Relaxed crystal structures

SrPb3 (R-3m), relaxed in r2SCAN:
{"group": "R-3m", "cell": {"a": 7.134, "c": 26.055}, "sites": [["Sr", "3a", 0, 0, 0], ["Sr", "6c", 0, 0, 0.2207], ["Pb", "9e", 0.5, 0, 0], ["Pb", "18h", 0.4864, 0.5136, 0.2224]]}

RbPb3 (P63/mmc), relaxed in r2SCAN:
{"group": "P6_3/mmc", "cell": {"a": 7.839, "c": 5.789}, "sites": [["Rb", "2d", "1/3", "2/3", 0.75], ["Pb", "6h", 0.1343, 0.2686, 0.25]]}

SrPb3 (P63/mmc), relaxed in LDA:
{"group": "P6_3/mmc", "cell": {"a": 6.936, "c": 5.668}, "sites": [["Sr", "2d", "1/3", "2/3", 0.75], ["Pb", "6h", 0.1573, 0.3146, 0.25]]}

NaPb3 (P63/mmc), relaxed in LDA:
{"group": "P6_3/mmc", "cell": {"a": 6.764, "c": 5.551}, "sites": [["Na", "2d", "1/3", "2/3", 0.75], ["Pb", "6h", 0.1648, 0.3296, 0.25]]}

SrPb3 (I4/mmm), relaxed in LDA:
{"group": "I4/mmm", "cell": {"a": 4.832, "c": 10.045}, "sites": [["Sr", "2a", 0, 0, 0], ["Pb", "2b", 0, 0, 0.5], ["Pb", "4d", 0, 0.5, 0.25]]}

RhPb3 (I-42m), relaxed in LDA:
{"group": "I-42m", "cell": {"a": 11.666, "c": 5.441}, "sites": [["Rh", "8f", 0.2902, 0, 0], ["Pb", "8g", 0.3644, 0, 0.5], ["Pb", "8i", 0.097, 0.097, 0.254], ["Pb", "8i", 0.1987, 0.1987, 0.7736]]}

NaPb3 (I4/mmm), relaxed in r2SCAN:
{"group": "I4/mmm", "cell": {"a": 4.865, "c": 9.942}, "sites": [["Na", "2a", 0, 0, 0], ["Pb", "2b", 0, 0, 0.5], ["Pb", "4d", 0, 0.5, 0.25]]}

AgPb3 (Pm-3m), relaxed in r2SCAN:
{"group": "Pm-3m", "cell": {"a": 4.797}, "sites": [["Ag", "1a", 0, 0, 0], ["Pb", "3c", 0, 0.5, 0.5]]}
